Relaxed surfaces of Ag2PS3 (P21/c)

Miller indices refer to the conventional cell with roughly a = 6.5 Å, b = 11.8 Å, c = 19.6 Å, beta = 93.6°. A slab's termination, or an adsorbate's site, needn't be the most stable one. Unless it was free, the lattice is the bulk crystal's, which may come from another functional.

A (011) slab (48 Ag, 24 P and 72 S atoms), relaxed in r2SCAN+rVV10 with the first 86 atoms held:
144
Lattice="6.503 0 0 1.2656 22.6231 0 0 0 35.8216" pbc="T T F"
Ag 5.373 1.269 11.849
P 6.892 20.153 11.84
S 4.942 19.659 11.851
P 6.746 8.57 12.007
Ag 2.809 11.211 12.633
S 6.188 6.739 12.717
Ag 3.394 15.705 12.743
Ag 3.109 2.865 12.993
S 6.818 11.831 13.019
Ag 3.694 7.358 13.103
P 6.26 10 13.729
Ag 1.13 17.301 13.887
P 7.379 21.041 13.896
S 2.827 21.534 13.885
S 5.25 3.825 14.047
S 4.937 0.086 14.097
S 5.596 15.776 14.052
S 4.309 9.767 14.164
S 2.438 5.583 14.347
Ag 4.327 19.514 14.479
Ag 6.502 13.468 14.951
S 2.606 13.719 15.06
S 6.821 19.578 15.207
P 4.011 4.755 15.346
Ag 0.497 6.884 15.346
S 0.933 9.424 15.308
S 2.127 1.913 15.38
S 3.071 17.602 15.499
Ag 6.151 1.906 15.611
Ag 2.666 11.338 15.738
P 4.644 16.336 15.785
Ag 4.469 22.226 15.998
S 4.963 6.047 16.63
P 3.723 14.425 16.604
P 3.09 3.159 16.679
S 5.235 13.134 17.08
S 5.883 17.074 17.202
Ag 2.761 7.182 17.286
S 3.743 9.741 17.518
Ag 7.136 20.56 17.54
S 4.602 2.15 17.615
Ag 6.222 9.95 17.616
S 4.529 20.543 17.813
S 1.974 4.217 18.008
Ag 6.784 14.81 18.206
S 1.901 22.61 18.207
Ag 5.87 4.2 18.281
S 2.76 15.019 18.304
Ag 3.742 17.578 18.536
S 0.62 7.686 18.619
S 1.268 11.626 18.741
P 3.413 21.6 19.142
P 2.78 10.335 19.218
S 1.54 18.713 19.191
Ag 2.034 2.534 19.824
P 1.859 8.424 20.037
Ag 3.837 13.422 20.083
Ag 5.589 0.231 20.211
S 3.432 7.158 20.323
S 3.11 0.224 20.441
S 5.57 15.335 20.513
Ag 6.006 17.875 20.476
P 2.492 20.005 20.476
S 6.185 5.182 20.615
S 3.897 11.041 20.762
Ag 6.504 11.292 20.871
Ag 2.176 5.246 21.342
S 4.065 19.177 21.475
S 0.3 2.051 21.724
S 2.194 14.993 21.657
S 0.907 8.984 21.77
S 1.253 20.935 21.775
S 3.676 3.226 21.937
P 5.627 3.719 21.926
Ag 5.373 7.459 21.935
P 6.746 14.76 22.093
Ag 2.809 17.401 22.718
S 6.188 12.929 22.803
Ag 3.394 21.895 22.829
Ag 3.109 9.055 23.079
S 6.818 18.021 23.105
Ag 3.694 13.548 23.189
P 6.26 16.19 23.815
Ag 6.367 0.867 23.972
P 6.114 4.607 23.981
S 1.561 5.101 23.97
S 4.393 13.715 7.313
S 3.873 3.658 7.413
S 1.714 15.703 7.694
Ag 6.179 4.245 8.021
S 0.861 1.645 8.225
Ag 6.633 13.655 8.264
P 3.41 14.975 8.506
S 1.516 5.664 8.702
Ag 5.019 1.717 8.856
P 2.906 4.21 9.109
S 4.588 16.567 9.115
S 1.777 12.097 9.333
P 1.848 2.308 9.844
Ag 6.887 16.156 9.862
Ag 3.982 7.22 10.294
Ag 5.998 11.715 10.308
P 2.691 13.652 10.279
S 3.291 0.931 10.364
S 5.594 9.135 10.413
S 7.452 21.535 10.485
S 4.024 4.756 10.707
Ag 3.469 17.864 10.749
Ag 6.666 5.232 10.787
Ag 3.343 21.533 11.254
S 2.201 8.786 11.538
S 4.224 13.028 11.462
S 0.866 2.841 11.569
S 1.459 14.726 11.56
S 1.263 18.291 11.585
S 5.24 6.469 24.237
S 5.044 10.034 24.262
S 4.302 15.974 24.283
S 5.637 21.919 24.253
S 2.279 11.732 24.36
Ag 3.16 3.227 24.568
Ag 6.34 19.528 25.034
Ag 3.034 6.896 25.073
S 2.479 20.004 25.115
S 5.554 3.225 25.337
S 0.909 15.625 25.409
S 1.947 1.206 25.458
P 3.812 11.108 25.543
Ag 7.008 13.045 25.513
Ag 2.521 17.54 25.528
Ag 6.119 8.604 25.96
P 4.655 22.452 25.978
S 4.726 12.663 26.489
S 1.915 8.193 26.707
P 3.597 20.55 26.712
Ag 0.219 0.42 26.965
S 4.987 19.096 27.119
P 3.093 9.785 27.316
S 4.376 0.492 27.596
Ag 6.373 11.105 27.558
Ag 6.827 20.515 27.8
S 4.789 9.057 28.128
S 2.63 21.102 28.408
S 2.11 11.045 28.509

A (111) slab (48 Ag, 24 P and 72 S atoms), relaxed in r2SCAN+rVV10 with the first 48 atoms held:
144
Lattice="13.5028 0 0 3.7414 20.4481 0 0 0 25.0229" pbc="T T F"
Ag 6.307 6.93 10.347
P 11.53 7.279 10.582
S 4.121 1.819 10.813
Ag 9.269 14.632 10.799
S 12.107 9.207 10.924
S 3.549 16.927 10.932
Ag 9.686 10.521 10.959
S 11.316 16.058 10.963
Ag 8.616 5.023 11.191
S 3.244 5.733 11.247
Ag 0.889 4.784 11.414
S 12.902 12.416 11.384
Ag 14.365 17.281 11.479
S 8.126 2.596 11.569
Ag 2.564 0.023 11.737
S 5.191 8.886 11.69
Ag 5.15 14.988 11.924
S 7.232 18.076 11.959
S 13.752 19.618 12.019
S 10.808 6.268 12.165
S 4.43 12.603 12.183
Ag 9.782 18.786 12.226
Ag 7.01 10.868 12.262
Ag 14.149 9.076 12.449
Ag 4.071 3.782 12.574
S 0.287 0.255 12.84
Ag 11.209 1.989 12.76
Ag 12.179 14.519 12.797
S 7.411 6.59 12.858
S 8.209 13.688 13.003
S 14.729 15.23 13.064
Ag 16.811 18.317 13.099
S 13.029 3.972 13.333
Ag 15.655 12.835 13.286
S 10.094 10.262 13.454
Ag 7.596 16.025 13.544
S 5.318 0.442 13.639
Ag 3.828 8.074 13.609
S 1.473 7.125 13.775
Ag 9.604 7.835 13.832
Ag 8.533 2.337 14.064
S 6.112 3.651 14.099
S 4.909 16.379 14.09
S 10.645 17.248 14.06
S 14.099 11.039 14.21
Ag 12.692 18.674 14.223
P 6.69 5.579 14.441
Ag 11.913 5.928 14.676
S 10.597 8.293 7.324
S 3.72 2.1 7.534
S 11.54 15.741 7.609
S 4.241 17.161 7.704
S 2.732 5.895 7.843
Ag 7.014 6.659 7.769
Ag 14.208 4.443 8.046
S 13.049 12.14 8.013
S 8.412 2.296 8.227
S 4.445 9.085 8.322
Ag 11.939 10.009 8.427
Ag 7.257 20.28 8.421
S 7.9 17.976 8.456
S 13.648 19.376 8.514
S 9.242 5.522 8.645
Ag 15.284 17.491 8.622
Ag 6.802 9.417 8.703
Ag 4.617 14.937 8.724
S 3.657 12.744 8.785
Ag 10.356 17.583 8.793
P 9.934 7.422 8.974
Ag 6.118 1.564 9.053
S 5.718 4.844 9.101
P 3.071 2.758 9.333
Ag 11.487 4.362 9.356
P 3.699 4.963 9.391
Ag 1.697 7.704 9.375
P 12.29 15.161 9.355
Ag 15.825 20.274 9.369
S 10.03 12.554 9.513
P 4.716 17.875 9.547
S 13.068 6.265 9.633
P 12.045 12.908 9.58
S 14.315 15.367 9.585
S 4.72 19.915 9.585
S 1.072 2.658 9.691
S 6.764 11.831 9.896
P 9.158 1.811 10.002
S 8.531 8.459 10.098
S 6.902 15.27 10.059
P 6.86 17.309 10.071
S 10.758 19.69 10.129
S 11.213 2.128 10.217
P 4.065 9.778 10.197
Ag 15.105 12.841 10.242
P 12.775 20.021 10.248
P 4.765 11.917 10.272
S 2.048 9.866 10.436
S 2.668 2.991 14.587
Ag 3.115 0.017 14.781
P 13.454 0.941 14.751
P 0.652 3.08 14.826
S 7.007 10.729 14.806
P 9.186 13.285 14.775
S 9.689 4.399 14.925
S 11.203 13.616 14.894
P 9.061 11.047 15.021
P 15.101 15.997 14.951
S 15.059 18.036 14.964
S 11.455 1.027 15.127
S 3.645 10.2 15.332
S 5.152 6.592 15.39
S 3.738 13.391 15.437
S 7.646 17.939 15.438
P 9.916 20.397 15.443
S 8.19 0.304 15.51
P 3.743 15.431 15.476
Ag 3.02 5.154 15.648
P 14.52 7.895 15.632
Ag 6.733 8.496 15.667
P 15.148 10.1 15.69
Ag 6.136 13.032 15.654
P 9.671 18.145 15.668
S 12.502 8.014 15.922
P 8.286 5.436 16.049
Ag 12.102 11.294 15.97
S 1.06 0.114 16.238
Ag 11.605 15.723 16.23
Ag 11.417 3.441 16.32
Ag 3.841 18.369 16.299
S 8.977 7.336 16.378
Ag 6.677 15.815 16.401
S 8.313 13.93 16.509
Ag 6.28 2.848 16.596
Ag 14.704 13.026 16.602
S 14.061 15.33 16.567
S 13.775 3.773 16.7
S 9.808 10.562 16.796
S 5.171 0.718 17.01
Ag 4.011 8.415 16.977
S 1.985 6.963 17.179
Ag 11.206 6.199 17.254
S 4.217 16.145 17.319
S 10.421 17.565 17.414
S 14.5 10.758 17.489
S 7.623 4.564 17.699

A (10-2) slab (48 Ag, 24 P and 72 S atoms), relaxed in r2SCAN+rVV10 with the first 52 atoms held:
144
Lattice="11.8337 0 0 0 22.5745 0 0 0 24.7675" pbc="T T F"
P 5.659 9.873 10.351
P 0.257 21.16 10.351
P 0.044 6.9 10.719
P 5.873 18.188 10.719
Ag 1.522 1.891 10.843
Ag 4.395 13.178 10.843
Ag 5.061 0.269 10.92
Ag 9.88 1.267 10.893
Ag 0.856 11.556 10.92
Ag 7.871 12.555 10.893
S 7.377 1.76 10.963
S 10.373 13.047 10.963
S 4.066 10.613 11.35
S 1.851 21.901 11.35
S 7.43 10.002 11.387
S 10.321 21.289 11.387
S 4.56 4.295 11.62
S 1.73 7.657 11.566
S 1.357 15.582 11.62
S 4.187 18.944 11.566
S 10.119 7.074 11.741
S 7.632 18.361 11.741
Ag 5.11 6.811 11.844
Ag 0.807 18.098 11.844
Ag 9.437 4.557 12.013
Ag 8.314 15.844 12.013
Ag 2.397 5.589 12.754
Ag 3.52 16.877 12.754
Ag 6.724 3.335 12.924
Ag 11.027 14.622 12.924
S 1.715 3.072 13.027
S 4.202 14.359 13.027
S 7.274 5.851 13.148
S 10.477 17.138 13.148
S 10.104 2.489 13.202
S 7.647 13.777 13.202
S 4.404 0.144 13.381
S 9.983 10.82 13.418
S 1.513 11.432 13.381
S 7.768 22.107 13.418
S 4.456 8.386 13.805
Ag 6.773 9.877 13.847
S 1.46 19.674 13.805
Ag 10.978 21.164 13.847
Ag 10.311 8.255 13.924
Ag 1.954 8.879 13.874
Ag 7.439 19.542 13.924
Ag 3.963 20.166 13.874
P 11.79 3.246 14.048
P 5.961 14.533 14.048
P 6.174 0.273 14.417
P 11.576 11.561 14.417
S 4.596 10.562 7.035
S 1.321 21.849 7.035
S 7.06 2.252 7.565
S 10.69 13.539 7.565
S 7.675 10.038 7.651
S 10.075 21.325 7.651
Ag 3.011 0.677 7.831
S 10.095 7.406 7.763
S 1.582 8.126 7.826
Ag 2.906 11.964 7.831
S 7.655 18.694 7.763
S 4.335 19.414 7.826
Ag 8.248 0.214 8.225
S 4.56 4.996 8.182
Ag 9.502 11.501 8.225
S 1.357 16.283 8.182
P 6.055 10.996 8.375
P 11.696 22.283 8.375
Ag 10.439 5 8.501
Ag 7.312 16.287 8.501
Ag 2.396 5.915 8.816
P 11.648 8.171 8.819
Ag 3.521 17.203 8.816
P 6.102 19.458 8.819
S 11.503 1.674 8.969
S 6.248 12.962 8.969
Ag 6.751 6.419 9.228
Ag 11 17.707 9.228
P 7.004 3.009 9.393
P 10.746 14.296 9.393
S 3.757 1.984 9.611
Ag 2.583 9.631 9.573
S 11.187 9.997 9.594
S 2.16 13.271 9.611
Ag 3.334 20.918 9.573
S 6.563 21.284 9.594
P 4.863 3.72 9.703
S 8.258 4.643 9.678
S 5.077 8.034 9.668
P 1.054 15.007 9.703
S 9.492 15.93 9.678
S 0.839 19.322 9.668
Ag 8.71 8.458 9.767
Ag 9.04 19.746 9.767
S 0.465 4.964 10.143
S 5.452 16.252 10.143
S 11.369 5.182 14.624
S 6.382 16.469 14.624
Ag 3.123 1.688 15.001
Ag 2.793 12.975 15.001
S 6.756 2.112 15.1
S 3.575 5.503 15.09
P 6.971 6.426 15.065
S 10.994 13.399 15.1
S 2.342 16.79 15.09
P 10.78 17.714 15.065
S 0.647 0.149 15.173
Ag 9.251 0.515 15.195
S 8.077 8.163 15.156
S 5.27 11.437 15.173
Ag 8.499 11.803 15.195
S 9.674 19.45 15.156
P 4.829 7.137 15.375
P 1.088 18.424 15.375
Ag 5.083 3.727 15.54
Ag 0.834 15.014 15.54
S 0.331 8.472 15.799
S 5.586 19.759 15.799
P 0.185 1.975 15.948
P 5.731 13.262 15.948
Ag 9.438 4.231 15.952
Ag 8.313 15.518 15.952
Ag 1.395 5.146 16.266
Ag 4.522 16.433 16.266
P 0.138 10.438 16.393
P 5.779 21.725 16.393
Ag 3.586 9.932 16.543
Ag 2.331 21.219 16.543
S 7.274 5.15 16.586
S 10.477 16.437 16.586
S 10.252 2.02 16.942
Ag 8.823 9.469 16.936
S 7.499 13.307 16.942
Ag 8.928 20.756 16.936
S 1.738 2.74 17.004
S 4.178 14.027 17.004
S 4.159 0.108 17.116
S 1.758 11.396 17.116
S 4.773 7.894 17.202
S 1.144 19.181 17.202
S 10.512 10.872 17.732
S 7.238 22.159 17.732

A (013) slab (48 Ag, 24 P and 72 S atoms), relaxed in r2SCAN+rVV10 with the first 58 atoms held:
144
Lattice="6.503 0 0 1.2656 40.3993 0 0 0 26.2872" pbc="T T F"
S 1.561 17.517 10.733
P 2.457 2.316 10.99
P 6.114 17.094 10.988
P 3.09 22.593 11.032
Ag 2.476 6.013 11.09
S 0.274 7.323 11.091
S 4.309 37.461 11.202
P 1.859 28.831 11.313
S 6.188 34.115 11.46
Ag 3.694 34.845 11.486
P 1.226 9.084 11.559
S 1.974 24.173 11.656
Ag 2.666 39.608 11.781
Ag 5.87 24.295 11.901
S 3.969 1.435 12.048
Ag 5.518 3.449 12.186
S 1.494 3.679 12.166
S 6.49 10.538 12.22
Ag 3.204 19.172 12.218
S 3.432 27.877 12.193
Ag 3.061 16.064 12.256
S 4.602 22.186 12.347
S 7.436 37.736 12.364
S 7.41 30.182 12.535
Ag 4.74 7.239 12.622
Ag 2.129 11.896 12.654
S 2.799 8.865 12.838
Ag 6.367 13.85 12.848
S 5.556 16.482 12.854
S 6.185 26.31 13.433
Ag 5.373 28.943 13.439
S 2.438 33.927 13.449
Ag 3.109 30.896 13.634
Ag 7 35.554 13.665
S 4.331 12.611 13.752
S 4.304 5.057 13.923
S 7.138 20.607 13.94
Ag 2.176 26.729 14.031
S 1.805 14.916 14.095
Ag 2.034 23.621 14.069
S 5.25 32.255 14.067
S 3.743 39.114 14.121
Ag 6.222 39.343 14.102
S 6.505 0.958 14.24
Ag 5.871 18.498 14.386
Ag 2.571 3.184 14.506
S 3.264 18.62 14.631
P 4.011 33.709 14.728
Ag 1.543 7.948 14.802
S 5.552 8.678 14.827
P 3.378 13.962 14.974
S 0.929 5.331 15.085
S 4.963 35.469 15.196
Ag 2.761 36.78 15.197
P 1.515 0.077 15.297
P 2.147 20.199 15.255
P 5.627 25.698 15.299
S 3.676 25.276 15.555
S 6.122 15.959 7.619
S 2.431 23.66 7.742
S 4.241 2.191 8.06
S 0.782 10.075 8.163
S 5.519 35.086 8.23
S 5.309 22.047 8.288
S 3.668 28.767 8.3
S 1.768 4.51 8.421
Ag 1.88 16.261 8.366
S 1.185 30.946 8.57
Ag 3.677 20.227 8.744
Ag 6.516 2.858 8.81
S 3.214 7.959 8.993
P 3.948 23.37 9.017
Ag 5.596 8.443 9.095
Ag 5.952 29.225 9.095
Ag 4.152 33.259 9.129
S 6.753 38.632 9.104
Ag 7.261 24.59 9.226
P 3.313 3.547 9.262
Ag 2.799 26.625 9.406
S 2.166 35.178 9.37
Ag 2.605 37.818 9.423
P 2.213 9.591 9.542
P 5.616 15.427 9.477
S 4.859 25.129 9.584
P 2.716 30.051 9.559
Ag 5.816 11.242 9.743
S 3.613 15.261 9.708
P 6.698 35.306 9.843
Ag 5.004 0.537 9.943
Ag 2.229 13.25 10
S 1.311 0.91 10.052
S 4.603 4.874 10.139
S 3.394 11.181 10.125
S 6.392 13.702 10.289
S 4.955 18.692 10.4
S 7.109 27.444 10.487
S 2.06 20.871 10.575
Ag 6.095 21.055 10.633
S 3.907 31.325 10.59
Ag 6.672 31.857 10.649
P 6.271 37.423 10.675
P 5.47 5.37 15.612
Ag 5.068 10.936 15.638
S 1.331 11.468 15.697
Ag 5.645 21.737 15.655
S 3.177 21.921 15.713
S 4.631 15.349 15.801
S 6.785 24.1 15.888
S 5.348 29.091 15.998
S 7.137 37.918 16.149
S 2.661 1.483 16.235
S 1.843 31.612 16.162
Ag 5.471 1.856 16.344
Ag 3.009 29.543 16.287
P 5.042 7.487 16.444
Ag 5.924 31.551 16.544
S 1.624 27.531 16.58
P 2.522 12.741 16.728
S 6.881 17.664 16.703
P 3.025 33.202 16.745
P 6.124 27.366 16.811
Ag 2.633 4.975 16.864
S 3.072 7.614 16.918
Ag 2.438 16.167 16.882
P 1.924 39.246 17.025
Ag 4.479 18.202 17.061
S 4.988 4.16 17.183
Ag 1.085 9.533 17.159
Ag 5.789 13.567 17.192
Ag 6.144 34.35 17.192
P 1.289 19.423 17.27
S 2.024 34.833 17.294
Ag 1.56 22.566 17.543
Ag 5.225 39.935 17.477
S 4.053 11.847 17.717
Ag 3.357 26.531 17.921
S 3.47 38.282 17.866
S 1.569 14.025 17.988
S 6.432 20.745 17.999
S 6.222 7.707 18.057
S 4.456 32.717 18.124
S 6.234 0.202 18.227
S 2.806 19.132 18.545
S 5.618 26.834 18.668

A (010) slab (24 Ag, 12 P and 36 S atoms), relaxed in r2SCAN+rVV10 with the first 26 atoms held:
72
Lattice="6.503 0 0 1.2656 19.2813 0 0 0 26.8205" pbc="T T F"
Ag 1.763 15.939 11.308
P 6.26 0.159 11.56
S 5.574 19.014 11.809
S 0.315 2.091 11.912
Ag 6.855 7.724 11.974
S 6.229 14.553 11.965
S 4.376 7.597 12.167
S 3.239 12.273 12.182
S 1.253 5.27 12.303
Ag 7.135 12.116 12.406
S 2.199 18.124 12.605
Ag 3.299 9.889 12.849
Ag 4.027 15.178 13.117
Ag 3.394 5.537 13.704
Ag 2.666 0.248 13.972
S 1.566 8.483 14.216
Ag 6.502 2.475 14.415
S 1.886 14.91 14.517
S 2.606 2.632 14.639
S 5.009 17.238 14.654
Ag 7.488 17.364 14.846
S 5.596 4.913 14.856
S 0.947 11.732 14.908
S 4.942 9.373 15.012
P 6.892 9.8 15.261
Ag 1.13 6.299 15.513
S 5.41 1.194 8.396
S 6.283 13.833 8.412
Ag 4.218 9.462 8.646
S 4.438 7.062 8.664
S 3.427 11.763 8.685
Ag 2.025 14.537 8.831
S 2.114 0.364 8.933
S 7.423 17.259 8.949
S 1.715 4.495 8.972
Ag 6.612 6.3 9.336
P 1.437 19.212 9.302
Ag 1.083 11.788 9.439
Ag 4.994 17.817 9.432
Ag 6.056 3.298 9.593
S 3.898 15.58 9.881
S 1.799 8.386 10.052
P 5.308 14.133 10.177
P 3.365 7.131 10.427
P 4.347 12.104 10.505
P 2.556 5.03 10.738
S 5.829 10.7 10.767
Ag 2.802 1.731 11.092
S 4.141 3.898 11.274
S 4.774 13.539 15.547
Ag 3.435 11.372 15.729
S 5.197 1.059 16.054
P 3.189 14.671 16.082
P 3.714 2.463 16.316
P 3.998 16.772 16.393
P 4.675 4.492 16.644
S 2.432 18.027 16.768
S 3.266 5.939 16.94
Ag 6.689 12.939 17.227
Ag 0.45 2.147 17.381
Ag 4.361 8.177 17.389
P 0.804 9.572 17.519
Ag 7.245 15.94 17.484
S 2.348 14.136 17.849
S 6.79 7.618 17.871
S 2.747 10.005 17.887
Ag 1.393 4.897 17.989
S 2.795 2.122 18.136
S 5.071 16.702 18.156
Ag 4.851 19.102 18.174
S 5.651 4.193 18.408
S 6.043 10.835 18.425

A (001) slab (24 Ag, 12 P and 36 S atoms), relaxed in r2SCAN+rVV10 with the first 41 atoms held:
72
Lattice="6.503 0 0 0 11.8337 0 0 0 34.6954" pbc="T T F"
S 3.432 11.158 11.835
Ag 5.373 0.856 12.422
S 1.974 7.647 13.131
P 3.09 5.961 13.337
Ag 5.87 7.871 13.288
S 2.127 4.202 13.72
S 6.185 10.373 13.673
Ag 6.151 4.395 13.847
Ag 2.176 11.027 13.999
S 4.937 2.153 14.606
S 4.602 6.23 14.687
S 1.561 1.357 15.496
Ag 2.034 8.314 15.515
P 5.627 10.726 15.605
P 6.114 1.108 15.923
Ag 3.204 3.52 16.012
S 3.676 10.477 16.031
S 0.635 5.603 16.841
S 0.3 9.681 16.921
Ag 3.061 0.807 17.529
Ag 5.589 7.439 17.681
S 3.11 7.632 17.807
S 5.556 1.46 17.855
Ag 5.871 3.963 18.239
P 2.147 5.873 18.19
S 3.264 4.187 18.396
Ag 6.367 10.978 19.106
S 1.805 0.676 19.692
Ag 2.129 9.169 19.867
S 6.49 7.768 20.135
P 1.226 6.174 20.247
S 4.331 10.321 20.492
S 0.274 4.404 20.676
P 3.378 0.257 20.92
S 4.617 1.851 21.033
Ag 2.476 3.252 21.301
S 2.799 6.593 21.476
Ag 4.74 5.061 22.062
S 1.341 10.104 22.772
Ag 5.237 9.88 22.929
P 2.457 11.79 22.978
S 0.78 0.518 7.462
S 3.427 10.302 7.866
P 2.495 0.193 8.456
S 3.587 1.903 8.462
Ag 5.726 10.673 8.614
Ag 5.78 1.573 9.508
S 2.479 5.363 9.933
Ag 2.902 8.852 9.95
S 0.62 10.005 10.573
P 1.864 11.631 10.63
Ag 0.805 6.909 10.785
S 4.882 7.559 10.848
Ag 3.36 2.644 11.062
P 3.971 5.746 11.23
S 1.017 1.557 11.292
S 5.329 4.246 11.305
S 1.366 1.65 23.274
S 5.745 7.237 23.396
Ag 5.402 1.508 23.535
Ag 1.74 6.885 23.713
S 4.256 3.818 24.215
S 3.926 11.501 24.356
Ag 1.827 3.974 24.502
Ag 0.779 9.453 25.048
P 5.077 7.075 25.347
S 3.223 7.895 25.488
P 4.926 4.822 25.933
S 0.255 4.062 26.363
Ag 1.759 6.08 26.547
S 6.301 7.957 26.725
S 3.762 4.719 27.514

A (001) slab (48 Ag, 24 P and 72 S atoms), relaxed in r2SCAN+rVV10 with the first 41 atoms held:
144
Lattice="6.503 0 0 0 11.8337 0 0 0 53.9768" pbc="T T F"
S 2.799 6.593 21.476
Ag 4.74 5.061 22.062
S 1.341 10.104 22.772
Ag 5.237 9.88 22.929
P 2.457 11.79 22.978
S 5.552 7.377 23.313
S 1.494 1.715 23.361
Ag 5.518 1.522 23.487
Ag 1.543 6.724 23.639
S 4.304 3.764 24.247
S 3.969 11.52 24.327
S 0.929 4.56 25.137
P 4.994 7.025 25.245
Ag 1.401 9.437 25.156
P 5.481 4.809 25.563
Ag 2.571 2.397 25.653
S 3.043 7.274 25.672
S 0.002 0.314 26.481
S 6.17 8.07 26.562
Ag 2.429 5.11 27.169
Ag 4.957 10.311 27.321
S 2.478 10.119 27.448
S 4.923 4.456 27.495
P 1.515 0.044 27.831
Ag 5.238 1.954 27.88
S 2.631 1.73 28.037
Ag 5.734 6.773 28.746
S 1.173 5.241 29.333
Ag 1.496 8.582 29.508
S 5.858 9.983 29.775
P 0.593 11.576 29.888
S 3.698 7.43 30.132
S 6.144 1.513 30.317
P 2.746 5.659 30.561
S 3.984 4.066 30.674
Ag 1.843 2.665 30.942
S 2.166 11.158 31.116
Ag 4.107 0.856 31.703
S 0.708 7.647 32.413
P 1.824 5.961 32.619
Ag 4.604 7.871 32.57
S 0.64 0.271 7.517
S 3.277 10.018 7.933
S 3.495 1.616 8.464
P 2.359 11.764 8.495
Ag 5.577 10.431 8.663
Ag 5.651 1.302 9.614
Ag 2.271 8.331 9.621
S 2.213 5.639 9.85
S 0.467 9.843 10.663
P 1.762 11.413 10.677
S 4.718 7.581 10.828
Ag 3.135 2.55 10.979
S 5.056 4.192 11.003
P 3.795 5.793 11.115
Ag 0.505 6.7 11.344
S 0.91 1.334 11.369
S 3.397 10.887 11.767
Ag 5.036 0.799 12.476
P 3.036 5.836 13.275
S 1.877 7.513 13.335
Ag 6.149 4.314 13.368
Ag 5.336 8.111 13.361
S 2.114 4.05 13.553
S 6.181 10.378 13.727
Ag 2.23 10.903 14.003
S 4.63 6.035 14.535
S 4.937 2.192 14.593
S 1.554 1.293 15.478
Ag 1.973 8.277 15.648
P 5.617 10.747 15.655
P 6.101 1.131 15.911
Ag 3.066 3.473 15.955
S 3.668 10.466 16.074
S 0.654 5.584 16.824
S 0.293 9.727 16.988
Ag 3.064 0.814 17.528
Ag 5.626 7.433 17.638
S 5.553 1.498 17.843
S 3.15 7.592 17.833
P 2.158 5.841 18.185
Ag 5.851 4.003 18.254
S 3.257 4.145 18.358
Ag 6.367 11.028 19.163
S 1.812 0.706 19.696
Ag 2.128 9.16 19.885
S 6.498 7.757 20.118
P 1.232 6.163 20.242
S 4.321 10.323 20.49
S 0.277 4.399 20.682
P 3.377 0.264 20.923
S 4.627 1.848 21.038
Ag 2.485 3.253 21.296
S 0.852 4.205 32.99
S 4.928 10.365 32.975
Ag 4.876 4.394 33.133
Ag 0.924 11.012 33.286
S 3.677 2.145 33.876
S 3.332 6.233 33.969
S 0.299 1.345 34.771
Ag 0.76 8.315 34.805
P 4.37 10.725 34.906
P 4.851 1.109 35.204
Ag 1.931 3.51 35.252
S 2.418 10.468 35.327
S 5.867 5.695 36.119
S 5.551 9.706 36.243
Ag 1.807 0.798 36.812
S 4.29 1.489 37.125
Ag 4.357 7.493 37.13
S 1.883 7.627 37.095
Ag 4.506 4.054 37.411
P 0.897 5.875 37.458
S 1.954 4.153 37.628
Ag 5.017 10.994 38.438
S 0.502 0.69 38.939
Ag 0.891 9.211 39.056
P 0.017 6.114 39.536
S 5.374 7.784 39.542
S 5.506 4.357 39.835
S 2.997 10.36 39.856
P 2.038 0.336 40.214
S 3.317 1.896 40.284
S 1.653 6.216 40.764
Ag 1.498 3.571 40.888
Ag 4.312 4.827 41.903
S 6.412 10.365 42.033
P 1.113 0.147 42.285
Ag 3.648 9.731 42.295
S 0.077 1.888 42.539
S 4.575 7.3 42.712
Ag 4.105 1.647 42.772
Ag 0.623 7.079 42.877
S 2.599 11.66 43.635
S 2.948 3.943 43.747
Ag 0.454 4.256 43.694
Ag 5.943 9.639 44.276
P 3.881 7.219 44.672
S 2.029 8.077 44.695
P 3.705 5.015 45.378
S 5.562 4.284 45.748
Ag 0.577 6.3 45.824
S 5.092 8.157 46.018
S 2.559 5.035 46.972
